Relaxed point defects in Al2O3 (Pbcn)

Each is one defect in a periodic cell, named by the atoms that it adds and removes. Nearby atoms may have rearranged, and its site needn't be the most stable one. Unless it was free, the lattice is the bulk crystal's, which may come from another functional.

Mn in place of one Al atom (Al31MnO48, charge +3, atomic moments summing to 1.1 μB), loosely relaxed in r2SCAN:
80
Lattice="0 9.5964 0 -7.0183 4.7982 -4.9391 -7.0183 4.7982 4.9391" pbc="T T T"
O -6.984 9.329 -3.747
O -7.034 14.143 -3.697
O -4.581 4.288 -2.99
O -5.938 6.67 -2.955
O -4.57 9.076 -2.973
O -5.937 11.497 -2.977
Al -9.784 13.211 -2.676
Al -7.815 5.986 -2.58
Al -9.769 8.382 -2.62
Al -7.808 10.776 -2.646
Al -4.244 6 -2.317
Al -6.24 8.421 -2.324
Al -4.279 10.796 -2.31
Al -6.195 13.217 -2.291
O -8.106 7.714 -1.975
O -9.47 10.112 -1.951
O -8.168 12.491 -1.966
O -9.459 14.906 -1.968
O -7.02 9.837 -1.273
O -3.492 2.642 -1.239
O -7.027 5.018 -1.236
O -10.522 7.441 -1.222
O -3.491 7.428 -1.248
O -10.528 12.237 -1.235
O -4.585 5.301 -0.517
O -5.939 7.697 -0.527
O -11.649 10.09 -0.521
O -4.59 10.106 -0.521
O -12.849 12.467 -0.505
O -5.94 12.509 -0.517
O -11.611 14.896 -0.516
O -12.961 17.3 -0.508
Al -0.827 3.654 -0.184
Al -2.743 6.013 -0.162
Al -7.786 8.395 -0.186
Al -0.78 8.371 -0.165
Al -2.751 10.787 -0.177
Al -9.752 15.598 -0.166
Al -9.701 10.8 -0.149
Al -7.77 13.209 -0.136
Al -4.274 3.578 0.148
Al -6.236 5.974 0.147
Al -4.289 8.375 0.125
Al -6.248 10.781 0.134
Al -13.261 15.573 0.142
Al -11.311 8.364 0.161
Mn -13.283 10.786 0.182
Al -11.235 13.213 0.204
O -1.039 1.897 0.505
O -2.426 4.294 0.512
O -8.108 6.684 0.499
O -1.076 6.658 0.498
O -9.441 9.076 0.501
O -2.42 9.081 0.489
O -8.085 11.482 0.501
O -9.435 13.875 0.512
O -3.516 6.96 1.22
O -7.022 9.351 1.198
O -10.53 11.727 1.212
O -3.48 11.75 1.224
O -7.009 14.162 1.248
O -10.544 16.533 1.227
O -4.596 9.08 1.944
O -4.584 4.27 1.966
O -5.938 6.68 1.972
O -5.925 11.465 1.952
Al -7.783 5.996 2.294
Al -9.745 8.381 2.313
Al -7.766 10.789 2.305
Al -9.73 13.191 2.335
Al -4.276 5.994 2.577
Al -6.256 8.412 2.562
Al -4.275 10.8 2.606
Al -6.227 13.179 2.612
O -8.079 7.71 2.982
O -9.419 10.099 2.967
O -8.075 12.511 2.975
O -9.422 14.911 2.975
O -7.024 5.034 3.717
O -6.99 9.802 3.685

Mn in place of one Al atom (Al79MnO120, charge +1, atomic moments summing to 2.9 μB), relaxed in r2SCAN:
200
Lattice="7.0183 -9.5964 4.9391 -7.0183 -9.5964 4.9391 7.0183 -4.7982 -9.8781" pbc="T T T"
O 8.101 -7.712 -7.916
Al 6.251 -8.414 -7.562
O 4.59 -9.085 -6.904
O 5.945 -6.679 -6.916
O 3.5 -11.76 -6.172
O 10.529 -11.76 -6.175
O 7.022 -9.357 -6.172
O 3.512 -6.963 -6.172
O 8.102 -11.484 -5.443
O 2.429 -9.09 -5.443
O 9.449 -9.083 -5.443
Al 4.3 -13.171 -5.093
Al 11.266 -13.204 -5.111
Al 6.26 -10.783 -5.093
Al 4.28 -8.386 -5.093
Al 6.251 -5.99 -5.087
Al 4.268 -3.591 -5.082
Mn 0.732 -13.202 -4.759
Al 7.786 -13.207 -4.786
Al 2.775 -10.798 -4.772
Al 9.761 -10.807 -4.789
Al 7.788 -8.409 -4.782
Al 2.744 -6.01 -4.784
O 4.577 -14.9 -4.44
O 11.615 -14.91 -4.436
O 5.944 -12.506 -4.431
O 4.595 -10.114 -4.432
O 5.939 -7.713 -4.438
O 4.592 -5.315 -4.435
O -0.02 -14.638 -3.707
O 7.015 -14.634 -3.707
O 3.507 -12.241 -3.706
O 10.552 -12.242 -3.706
O 7.021 -9.836 -3.701
O 3.51 -7.44 -3.705
O 8.099 -17.309 -2.975
O 2.418 -14.906 -2.979
O 9.451 -14.908 -2.976
O 1.077 -12.51 -2.957
O 8.108 -12.508 -2.976
O 2.431 -10.115 -2.972
O 9.452 -10.115 -2.976
O 1.084 -7.717 -2.975
O 2.428 -5.317 -2.973
Al 6.252 -18 -2.63
Al 4.283 -15.611 -2.623
Al 11.289 -15.611 -2.622
Al -0.791 -13.204 -2.575
Al 6.258 -13.208 -2.62
Al 4.286 -10.808 -2.613
Al 6.255 -8.407 -2.621
Al 4.276 -6.009 -2.625
Al 2.744 -17.985 -2.315
Al 9.761 -17.983 -2.318
Al 0.784 -15.596 -2.294
Al 7.788 -15.584 -2.319
Al 2.768 -13.195 -2.306
Al 9.761 -13.186 -2.315
Al 0.767 -10.762 -2.308
Al 7.789 -10.786 -2.312
Al 2.746 -8.387 -2.315
Al 0.768 -5.992 -2.316
Al 2.746 -3.597 -2.316
O 4.596 -18.679 -1.964
O 5.941 -16.281 -1.965
O 4.593 -13.887 -1.968
O 11.606 -13.886 -1.959
O -1.083 -11.479 -1.968
O 5.944 -11.486 -1.963
O 4.594 -9.084 -1.966
O 5.937 -6.683 -1.969
O 7.03 -18.96 -1.24
O 3.508 -16.554 -1.237
O 0.008 -14.16 -1.236
O 7.021 -14.159 -1.235
O 3.515 -11.76 -1.233
O 10.529 -11.76 -1.236
O -0.003 -9.356 -1.238
O 7.019 -9.359 -1.23
O 3.51 -6.959 -1.237
O 0 -4.56 -1.237
O 8.101 -21.08 -0.495
O 1.084 -16.282 -0.503
O 8.103 -16.282 -0.508
O 2.432 -13.883 -0.504
O 9.448 -13.883 -0.504
O 1.081 -11.484 -0.513
O 8.1 -11.481 -0.496
O 2.428 -9.085 -0.505
O 1.083 -6.684 -0.505
O 2.427 -4.283 -0.504
O 1.069 -1.878 -0.503
Al 6.234 -20.347 -0.168
Al 4.272 -17.979 -0.155
Al 6.255 -15.587 -0.151
Al 4.274 -8.386 -0.159
Al -0.766 -5.988 -0.155
Al 4.283 -13.186 -0.147
Al -0.771 -10.784 -0.149
Al 6.254 -10.784 -0.149
Al 7.791 -18.001 0.155
Al 2.748 -15.605 0.158
Al 0.772 -13.207 0.158
Al 7.788 -13.21 0.154
Al 2.743 -10.808 0.152
Al 0.767 -8.406 0.15
Al 2.742 -6.008 0.15
Al 0.767 -3.617 0.152
O 5.956 -22.101 0.516
O 4.591 -19.708 0.502
O 5.938 -17.314 0.499
O 4.594 -14.909 0.503
O -1.082 -12.511 0.496
O 5.94 -12.508 0.508
O -2.431 -10.108 0.506
O 4.593 -10.108 0.503
O -1.081 -7.712 0.504
O 5.937 -7.707 0.502
O -1.085 -2.923 0.505
O 7.022 -19.435 1.229
O 3.511 -17.033 1.235
O 0.002 -14.634 1.232
O 7.022 -14.636 1.235
O -3.511 -12.232 1.239
O 3.51 -12.234 1.234
O 0.001 -9.834 1.232
O 3.511 -7.437 1.232
O 0.001 -5.039 1.235
O 7.018 -9.83 1.25
O 1.084 -17.309 1.968
O 2.429 -14.908 1.965
O 1.082 -12.507 1.962
O 8.104 -12.518 1.966
O -4.592 -10.108 1.97
O 2.43 -10.107 1.964
O 1.078 -7.71 1.963
O 2.43 -5.313 1.967
Al 4.271 -20.396 2.32
Al 6.251 -17.996 2.313
Al 4.277 -15.603 2.315
Al -0.768 -13.205 2.312
Al 6.252 -13.21 2.313
Al -2.743 -10.808 2.317
Al 4.273 -10.806 2.31
Al -0.769 -8.406 2.313
Al 6.236 -8.388 2.289
Al -2.741 -6.008 2.315
Al 4.27 -6.005 2.312
Al 2.743 -17.983 2.623
Al 0.769 -15.583 2.622
Al 2.743 -13.184 2.621
Al 0.766 -10.785 2.62
Al 7.8 -10.808 2.611
Al -4.274 -8.379 2.608
Al 2.734 -8.383 2.612
Al 0.767 -5.987 2.624
O 4.593 -18.677 2.972
O 5.936 -16.278 2.972
O -2.428 -13.879 2.974
O 4.593 -13.878 2.972
O -1.084 -11.481 2.971
O 5.944 -11.473 2.976
O -2.441 -9.082 2.981
O 4.597 -9.084 2.973
O -1.084 -6.686 2.976
O 3.51 -16.554 3.702
O 0 -14.153 3.7
O -3.515 -11.756 3.705
O 3.514 -11.755 3.705
O -0.004 -9.356 3.703
O 7.002 -9.343 3.713
O 2.43 -18.679 4.437
O 1.083 -16.278 4.436
O 2.427 -13.878 4.432
O 1.079 -11.481 4.43
O -4.621 -9.086 4.432
O 2.43 -9.088 4.431
Al 4.278 -17.98 4.782
Al -0.77 -15.581 4.774
Al -2.743 -13.186 4.785
Al 4.27 -13.193 4.784
Al -0.77 -10.785 4.782
Al 6.23 -10.821 4.776
Al 2.746 -20.404 5.09
Al 0.772 -18.001 5.087
Al 2.745 -15.602 5.087
Al 0.765 -13.203 5.088
Al -4.279 -10.823 5.103
Al 2.735 -10.816 5.092
O -2.429 -14.909 5.441
O 4.59 -14.911 5.444
O -1.084 -12.506 5.44
O 3.508 -17.03 6.17
O -0.007 -14.629 6.164
O -3.508 -12.235 6.175
O 3.511 -12.235 6.171
O 1.076 -17.304 6.911
O 2.426 -14.909 6.904
Al 0.762 -15.574 7.532
O -1.08 -16.277 7.919

Ag in place of one Al atom (AgAl31O48, charge -2), loosely relaxed in r2SCAN:
80
Lattice="0 9.5964 0 -7.0183 4.7982 -4.9391 -7.0183 4.7982 4.9391" pbc="T T T"
O -7.026 9.37 -3.685
O -7.211 14.022 -3.567
O -4.615 4.278 -3.007
O -4.596 9.088 -2.987
O -5.934 11.476 -2.97
Al -7.723 5.989 -2.682
Al -9.727 8.378 -2.653
O -5.938 6.727 -2.642
Al -7.756 10.787 -2.635
Al -9.729 13.182 -2.634
Al -4.3 6.008 -2.318
Al -6.254 8.437 -2.265
Al -4.269 10.807 -2.327
Al -6.274 13.196 -2.3
O -9.348 10.104 -2.068
O -9.448 14.899 -1.978
O -8.096 7.721 -1.923
O -8.122 12.449 -1.898
O -3.525 2.646 -1.256
O -10.495 7.414 -1.264
O -10.537 12.221 -1.257
O -7.052 5.013 -1.2
O -3.533 7.439 -1.239
O -6.996 9.843 -1.216
O -11.262 9.906 -0.739
O -12.944 12.837 -0.578
O -4.605 5.307 -0.51
O -4.6 10.115 -0.519
O -5.934 12.496 -0.509
O -11.59 14.963 -0.512
O -12.945 17.303 -0.5
O -5.942 7.747 -0.379
Al -2.735 6.011 -0.171
Al -9.723 10.767 -0.207
Al -7.798 13.197 -0.16
Al -9.743 15.6 -0.179
Al -0.732 3.579 -0.146
Al -7.762 8.391 -0.127
Al -0.76 8.446 -0.142
Al -2.755 10.823 -0.146
Al -4.279 3.594 0.146
Al -11.272 8.352 0.119
Al -11.308 13.201 0.115
Al -13.287 15.587 0.13
Al -6.262 5.977 0.155
Al -4.272 8.395 0.163
Ag -12.937 10.796 0.18
Al -6.243 10.79 0.169
O -2.437 4.291 0.467
O -8.098 6.666 0.522
O -1.093 6.707 0.511
O -9.375 9.055 0.539
O -2.482 9.082 0.475
O -8.102 11.469 0.499
O -9.461 13.871 0.491
O -1.228 1.959 0.568
O -3.515 6.958 1.218
O -10.546 11.734 1.202
O -3.578 11.758 1.216
O -7.021 14.131 1.206
O -10.525 16.553 1.219
O -7.015 9.377 1.253
O -4.595 4.272 1.901
O -5.94 6.663 2.004
O -4.592 9.098 1.955
O -5.952 11.484 1.966
Al -7.772 5.967 2.345
Al -9.758 8.382 2.306
Al -7.83 10.786 2.297
Al -9.785 13.173 2.306
Al -4.249 5.977 2.589
Al -6.247 8.434 2.622
Al -4.271 10.811 2.62
Al -6.274 13.196 2.608
O -8.163 12.459 2.934
O -8.102 7.709 2.971
O -9.496 10.104 2.956
O -9.485 14.914 2.954
O -7.125 4.888 3.612
O -7.097 9.925 3.699

Ag in place of one Al atom (AgAl31O48, charge -1, atomic moments summing to 1 μB), loosely relaxed in r2SCAN:
80
Lattice="0 9.5964 0 -7.0183 4.7982 -4.9391 -7.0183 4.7982 4.9391" pbc="T T T"
O -7.021 9.363 -3.691
O -7.171 14.051 -3.601
O -4.615 4.292 -3.014
O -4.587 9.09 -2.985
O -5.933 11.479 -2.972
O -5.925 6.724 -2.738
Al -9.736 8.379 -2.654
Al -7.788 5.997 -2.64
Al -7.761 10.787 -2.634
Al -9.747 13.179 -2.633
Al -4.27 6.006 -2.31
Al -6.248 8.446 -2.275
Al -4.268 10.809 -2.327
Al -6.258 13.194 -2.294
O -9.362 10.106 -2.051
O -9.454 14.899 -1.974
O -8.093 7.72 -1.926
O -8.112 12.475 -1.929
O -3.528 2.647 -1.259
O -10.501 7.415 -1.264
O -10.528 12.226 -1.255
O -7.042 5.027 -1.213
O -3.518 7.437 -1.243
O -6.998 9.845 -1.221
O -11.318 9.949 -0.707
O -12.935 12.73 -0.55
O -4.601 5.31 -0.519
O -4.595 10.112 -0.519
O -5.939 12.502 -0.506
O -11.598 14.944 -0.513
O -12.946 17.31 -0.501
O -5.936 7.731 -0.429
Al -2.736 6.009 -0.163
Al -0.78 8.412 -0.162
Al -9.732 10.77 -0.2
Al -7.795 13.199 -0.159
Al -9.749 15.604 -0.171
Al -0.757 3.59 -0.143
Al -7.766 8.396 -0.136
Al -2.77 10.82 -0.143
Al -4.28 3.593 0.143
Al -11.259 8.361 0.116
Al -11.287 13.201 0.123
Al -13.277 15.585 0.139
Al -6.254 5.979 0.157
Al -4.271 8.39 0.156
Ag -13.096 10.751 0.236
Al -6.243 10.788 0.166
O -2.442 4.293 0.471
O -8.096 6.671 0.518
O -1.087 6.695 0.502
O -9.388 9.057 0.53
O -2.465 9.079 0.481
O -8.104 11.475 0.501
O -9.456 13.874 0.495
O -1.255 1.968 0.586
O -3.515 6.957 1.217
O -7.011 9.366 1.246
O -10.555 11.736 1.2
O -3.591 11.758 1.218
O -7.023 14.139 1.219
O -10.524 16.553 1.22
O -4.593 4.276 1.907
O -5.937 6.668 1.996
O -4.59 9.09 1.957
O -5.958 11.478 1.971
Al -7.779 5.982 2.323
Al -9.752 8.381 2.304
Al -7.807 10.785 2.304
Al -9.776 13.181 2.307
Al -4.242 5.979 2.592
Al -6.245 8.423 2.624
Al -4.279 10.807 2.619
Al -6.247 13.195 2.604
O -8.098 7.706 2.979
O -9.474 10.107 2.957
O -8.136 12.484 2.954
O -9.462 14.913 2.962
O -7.072 4.936 3.636
O -7.063 9.885 3.702

Ag in place of one Al atom (AgAl79O120, atomic moments summing to 1.9 μB), relaxed in r2SCAN:
200
Lattice="7.0183 -9.5964 4.9391 -7.0183 -9.5964 4.9391 7.0183 -4.7982 -9.8781" pbc="T T T"
O 6.891 -5.131 -8.552
O 8.097 -7.72 -7.903
Al 6.246 -8.413 -7.556
O 4.588 -9.085 -6.902
O 5.924 -6.71 -6.87
O 3.51 -11.761 -6.18
O 10.519 -11.754 -6.172
O 7.015 -9.359 -6.168
O 3.506 -6.945 -6.173
O 8.096 -11.48 -5.44
O 9.441 -9.08 -5.442
O 2.441 -9.046 -5.441
Al 4.295 -13.197 -5.109
Al 11.262 -13.19 -5.094
Al 6.25 -10.786 -5.092
Al 4.278 -8.372 -5.096
Al 6.246 -5.99 -5.073
Al 4.273 -3.59 -5.088
Ag 0.839 -13.203 -4.763
Al 7.785 -13.205 -4.781
Al 2.773 -10.773 -4.795
Al 9.756 -10.801 -4.782
Al 7.782 -8.41 -4.779
Al 2.74 -6.006 -4.782
O 4.616 -14.923 -4.423
O 11.584 -14.911 -4.448
O 5.933 -12.509 -4.434
O 4.588 -10.107 -4.433
O 5.935 -7.714 -4.42
O 4.587 -5.313 -4.428
O 7.024 -14.63 -3.701
O 3.478 -12.247 -3.719
O 10.507 -12.231 -3.702
O 7.015 -9.836 -3.703
O 3.513 -7.431 -3.7
O 8.098 -17.302 -2.975
O 2.402 -14.897 -2.997
O 9.444 -14.905 -2.97
O 8.093 -12.509 -2.971
O 2.431 -10.099 -2.971
O 9.442 -10.107 -2.971
O 1.083 -7.705 -2.97
O 2.427 -5.314 -2.969
O 1.083 -12.475 -2.764
Al 6.241 -17.989 -2.627
Al 4.276 -15.601 -2.627
Al 11.298 -15.601 -2.621
Al -0.773 -13.199 -2.576
Al 6.247 -13.206 -2.624
Al 4.267 -10.807 -2.619
Al 6.249 -8.409 -2.617
Al 4.277 -6.011 -2.62
Al 2.739 -17.986 -2.314
Al 9.762 -17.973 -2.313
Al 0.766 -15.608 -2.281
Al 7.786 -15.581 -2.313
Al 2.747 -13.183 -2.296
Al 9.753 -13.185 -2.309
Al 7.782 -10.787 -2.316
Al 0.767 -10.742 -2.273
Al 2.746 -8.379 -2.314
Al 0.767 -5.987 -2.312
Al 2.748 -3.596 -2.316
O 4.58 -18.676 -1.966
O 5.931 -16.272 -1.966
O 4.581 -13.879 -1.966
O 11.6 -13.878 -1.956
O 5.929 -11.482 -1.97
O 4.589 -9.083 -1.962
O 5.937 -6.687 -1.956
O -1.096 -11.466 -1.931
O 6.992 -18.908 -1.234
O 3.501 -16.546 -1.24
O -0.015 -14.173 -1.199
O 7.011 -14.155 -1.235
O 3.508 -11.753 -1.227
O 10.518 -11.759 -1.236
O 7.015 -9.361 -1.237
O -0.005 -9.343 -1.225
O 3.51 -6.957 -1.231
O -0.002 -4.562 -1.232
O 8.128 -20.868 -0.54
O 1.082 -16.285 -0.49
O 8.096 -16.272 -0.502
O 2.426 -13.883 -0.495
O 9.44 -13.882 -0.5
O 8.095 -11.486 -0.508
O 2.426 -9.081 -0.502
O 1.082 -6.682 -0.5
O 2.428 -4.289 -0.5
O 1.081 -1.888 -0.496
O 1.076 -11.458 -0.448
Al 6.244 -20.346 -0.151
Al 4.27 -17.975 -0.154
Al 6.248 -15.583 -0.154
Al 6.244 -10.79 -0.161
Al 4.271 -8.388 -0.153
Al -0.769 -5.987 -0.151
Al 4.272 -13.185 -0.148
Al -0.772 -10.784 -0.135
Al 7.784 -17.991 0.157
Al 2.74 -15.602 0.16
Al 0.765 -13.203 0.168
Al 7.781 -13.208 0.152
Al 2.74 -10.804 0.165
Al 0.767 -8.403 0.159
Al 2.742 -6.01 0.158
Al 0.766 -3.613 0.158
O 4.579 -19.694 0.506
O 5.929 -17.297 0.511
O 4.589 -14.908 0.506
O -1.084 -12.513 0.516
O 5.934 -12.514 0.5
O -2.43 -10.113 0.495
O 4.585 -10.111 0.507
O -1.081 -7.707 0.507
O 5.935 -7.714 0.507
O -1.089 -2.926 0.508
O 5.852 -22.051 0.568
O 3.502 -17.03 1.234
O 7.014 -14.637 1.236
O -3.508 -12.243 1.235
O 3.505 -12.237 1.238
O -0.002 -9.826 1.245
O 7.02 -9.843 1.214
O 3.508 -7.437 1.237
O -0.002 -5.039 1.239
O 7.007 -19.419 1.252
O -0.003 -14.639 1.252
O -4.588 -10.127 1.935
O 1.08 -17.31 1.973
O 2.426 -14.912 1.97
O 1.081 -12.515 1.98
O 8.101 -12.524 1.962
O 2.425 -10.111 1.97
O 1.082 -7.709 1.968
O 2.426 -5.313 1.969
Al 4.273 -20.399 2.321
Al 6.246 -17.996 2.318
Al 4.272 -15.608 2.317
Al -0.766 -13.211 2.322
Al 6.243 -13.223 2.312
Al -2.734 -10.814 2.309
Al 4.269 -10.813 2.319
Al -0.756 -8.405 2.315
Al 6.24 -8.403 2.298
Al -2.744 -6.008 2.316
Al 4.273 -6.008 2.321
Al 2.741 -17.982 2.625
Al 0.766 -15.586 2.631
Al 2.74 -13.189 2.628
Al 0.766 -10.787 2.626
Al 7.788 -10.815 2.596
Al -4.249 -8.401 2.592
Al 2.739 -8.387 2.623
Al 0.765 -5.985 2.628
O -2.39 -9.084 2.936
O 4.587 -18.672 2.972
O 5.934 -16.278 2.977
O -2.424 -13.891 2.977
O 4.584 -13.89 2.975
O -1.076 -11.488 2.98
O 5.918 -11.518 2.962
O 4.576 -9.08 2.97
O -1.08 -6.682 2.975
O 6.944 -9.466 3.624
O 3.506 -16.553 3.703
O -0.001 -14.161 3.714
O -3.498 -11.776 3.697
O 3.501 -11.763 3.706
O 0.005 -9.357 3.71
O -4.418 -9.187 4.307
O 2.427 -18.68 4.431
O 1.08 -16.284 4.446
O 2.426 -13.884 4.437
O 1.081 -11.484 4.44
O 2.421 -9.081 4.436
Al 4.278 -17.984 4.78
Al -0.767 -15.586 4.789
Al -2.738 -13.194 4.783
Al 4.269 -13.191 4.787
Al -0.758 -10.789 4.79
Al 6.228 -10.816 4.781
Al 2.741 -20.407 5.088
Al 0.768 -18.012 5.092
Al 2.743 -15.604 5.092
Al 0.768 -13.208 5.097
Al -4.257 -10.841 5.085
Al 2.739 -10.809 5.097
O -2.428 -14.913 5.448
O 4.588 -14.911 5.444
O -1.081 -12.513 5.444
O 3.507 -17.03 6.163
O -0.007 -14.63 6.178
O -3.507 -12.24 6.174
O 3.51 -12.235 6.177
O 1.079 -17.318 6.93
O 2.429 -14.899 6.898
Al 0.77 -15.562 7.55
O -1.079 -16.281 7.929

Ag in place of one Al atom (AgAl79O120, charge +2), relaxed in r2SCAN:
200
Lattice="7.0183 -9.5964 4.9391 -7.0183 -9.5964 4.9391 7.0183 -4.7982 -9.8781" pbc="T T T"
O 8.105 -7.716 -7.909
Al 6.252 -8.423 -7.564
O 4.592 -9.084 -6.901
O 5.94 -6.675 -6.924
O 3.499 -11.765 -6.173
O 10.525 -11.765 -6.173
O 7.022 -9.359 -6.171
O 3.516 -6.961 -6.17
O 8.104 -11.485 -5.443
O 2.432 -9.079 -5.443
O 9.449 -9.08 -5.444
Al 4.313 -13.176 -5.094
Al 11.226 -13.227 -5.128
Al 6.264 -10.783 -5.091
Al 4.288 -8.379 -5.093
Al 6.249 -5.986 -5.068
Al 4.261 -3.594 -5.068
Al 7.782 -13.208 -4.787
Al 2.808 -10.775 -4.772
Al 9.758 -10.799 -4.792
Al 7.789 -8.412 -4.779
Al 2.744 -6.012 -4.779
Ag 0.75 -13.201 -4.739
O 4.588 -14.908 -4.434
O 11.606 -14.915 -4.444
O 5.94 -12.504 -4.425
O 4.596 -10.114 -4.43
O 5.942 -7.712 -4.441
O 4.592 -5.316 -4.426
O 7.019 -14.633 -3.704
O 3.481 -12.251 -3.715
O 10.571 -12.249 -3.704
O 7.023 -9.836 -3.699
O 3.514 -7.441 -3.705
O -0.094 -14.697 -3.648
O 8.099 -17.31 -2.976
O 2.398 -14.895 -2.996
O 9.449 -14.91 -2.975
O 8.125 -12.509 -2.98
O 2.434 -10.108 -2.972
O 9.455 -10.119 -2.977
O 1.082 -7.714 -2.973
O 2.432 -5.32 -2.97
O 1.076 -12.491 -2.843
Al 6.25 -17.994 -2.634
Al 4.294 -15.614 -2.622
Al 11.275 -15.612 -2.624
Al 6.26 -13.21 -2.62
Al 4.29 -10.805 -2.607
Al 6.257 -8.409 -2.617
Al 4.279 -6.014 -2.62
Al -0.822 -13.196 -2.504
Al 2.744 -17.992 -2.312
Al 9.761 -17.983 -2.316
Al 0.807 -15.616 -2.261
Al 7.787 -15.586 -2.314
Al 2.793 -13.2 -2.288
Al 9.761 -13.193 -2.3
Al 7.79 -10.789 -2.312
Al 0.768 -10.716 -2.288
Al 2.749 -8.38 -2.315
Al 0.772 -5.989 -2.313
Al 2.751 -3.606 -2.312
O 4.598 -18.682 -1.958
O 5.94 -16.281 -1.964
O 4.59 -13.888 -1.969
O 5.945 -11.49 -1.964
O 4.596 -9.085 -1.963
O 5.94 -6.687 -1.963
O 11.597 -13.892 -1.945
O -1.094 -11.465 -1.944
O 7.025 -18.945 -1.233
O 3.502 -16.547 -1.241
O 0.005 -14.169 -1.214
O 7.022 -14.156 -1.235
O 3.522 -11.761 -1.232
O 10.524 -11.763 -1.235
O 7.019 -9.363 -1.227
O -0.005 -9.346 -1.232
O 3.512 -6.963 -1.233
O 0.002 -4.562 -1.233
O 8.111 -20.949 -0.505
O 1.086 -16.283 -0.493
O 8.105 -16.279 -0.506
O 2.433 -13.885 -0.504
O 9.448 -13.885 -0.496
O 1.084 -11.485 -0.511
O 8.101 -11.484 -0.496
O 2.426 -9.088 -0.507
O 1.083 -6.685 -0.505
O 2.43 -4.286 -0.498
O 1.065 -1.876 -0.492
Al 6.212 -20.301 -0.171
Al 4.268 -17.967 -0.154
Al 6.256 -15.584 -0.152
Al 6.254 -10.79 -0.152
Al 4.272 -8.389 -0.161
Al -0.766 -5.99 -0.153
Al 4.289 -13.187 -0.137
Al -0.782 -10.783 -0.141
Al 7.796 -17.988 0.164
Al 2.752 -15.603 0.166
Al 0.777 -13.21 0.175
Al 7.789 -13.212 0.155
Al 2.751 -10.806 0.154
Al 0.767 -8.403 0.153
Al 2.742 -6.012 0.152
Al 0.772 -3.626 0.156
O 4.58 -19.702 0.505
O 5.937 -17.309 0.502
O 4.596 -14.91 0.506
O -1.082 -12.514 0.502
O 5.942 -12.511 0.513
O -2.432 -10.109 0.506
O 4.596 -10.109 0.506
O -1.082 -7.713 0.506
O 5.938 -7.708 0.506
O -1.091 -2.94 0.507
O 5.896 -22.075 0.583
O 7.01 -19.427 1.238
O 3.51 -17.03 1.234
O 0.003 -14.634 1.245
O 7.022 -14.639 1.235
O -3.51 -12.236 1.243
O 3.509 -12.235 1.235
O 0.004 -9.84 1.231
O 7.023 -9.835 1.248
O 3.512 -7.441 1.235
O 0.003 -5.042 1.238
O 1.082 -17.311 1.971
O 2.431 -14.906 1.966
O 1.084 -12.507 1.963
O 8.106 -12.528 1.968
O -4.589 -10.115 1.957
O 2.429 -10.111 1.964
O 1.077 -7.711 1.963
O 2.432 -5.317 1.97
Al 4.264 -20.384 2.333
Al 6.243 -17.987 2.316
Al 4.278 -15.603 2.319
Al -0.768 -13.209 2.32
Al 6.253 -13.225 2.313
Al -2.74 -10.818 2.316
Al 4.263 -10.81 2.307
Al -0.763 -8.405 2.31
Al 6.22 -8.379 2.264
Al -2.739 -6.008 2.314
Al 4.264 -6.006 2.313
Al 2.742 -17.978 2.623
Al 0.773 -15.585 2.629
Al 2.742 -13.186 2.624
Al 0.764 -10.788 2.622
Al 7.819 -10.828 2.595
Al -4.253 -8.384 2.582
Al 2.721 -8.385 2.602
Al 0.768 -5.989 2.625
O 4.59 -18.671 2.974
O 5.937 -16.276 2.975
O -2.427 -13.886 2.978
O 4.592 -13.879 2.974
O -1.083 -11.483 2.973
O 5.939 -11.48 2.974
O -2.435 -9.086 2.974
O 4.593 -9.085 2.97
O -1.085 -6.687 2.981
O 3.508 -16.554 3.701
O 0.002 -14.157 3.706
O -3.514 -11.766 3.704
O 3.513 -11.758 3.705
O -0.006 -9.356 3.703
O 6.953 -9.409 3.664
O 2.43 -18.681 4.433
O 1.082 -16.282 4.448
O 2.428 -13.881 4.434
O 1.078 -11.483 4.432
O -4.534 -9.147 4.371
O 2.423 -9.092 4.431
Al 4.28 -17.98 4.778
Al -0.771 -15.58 4.774
Al -2.736 -13.196 4.784
Al 4.262 -13.203 4.786
Al 6.202 -10.864 4.768
Al -0.764 -10.789 4.782
Al 2.747 -20.405 5.089
Al 0.778 -18.007 5.084
Al 2.747 -15.604 5.085
Al 0.766 -13.206 5.088
Al -4.266 -10.858 5.109
Al 2.727 -10.826 5.093
O -2.429 -14.914 5.447
O 4.589 -14.914 5.446
O -1.084 -12.509 5.443
O 3.509 -17.029 6.164
O -0.012 -14.631 6.17
O -3.504 -12.24 6.18
O 3.507 -12.238 6.173
O 1.074 -17.314 6.939
O 2.427 -14.909 6.901
Al 0.769 -15.569 7.519
O -1.078 -16.282 7.942
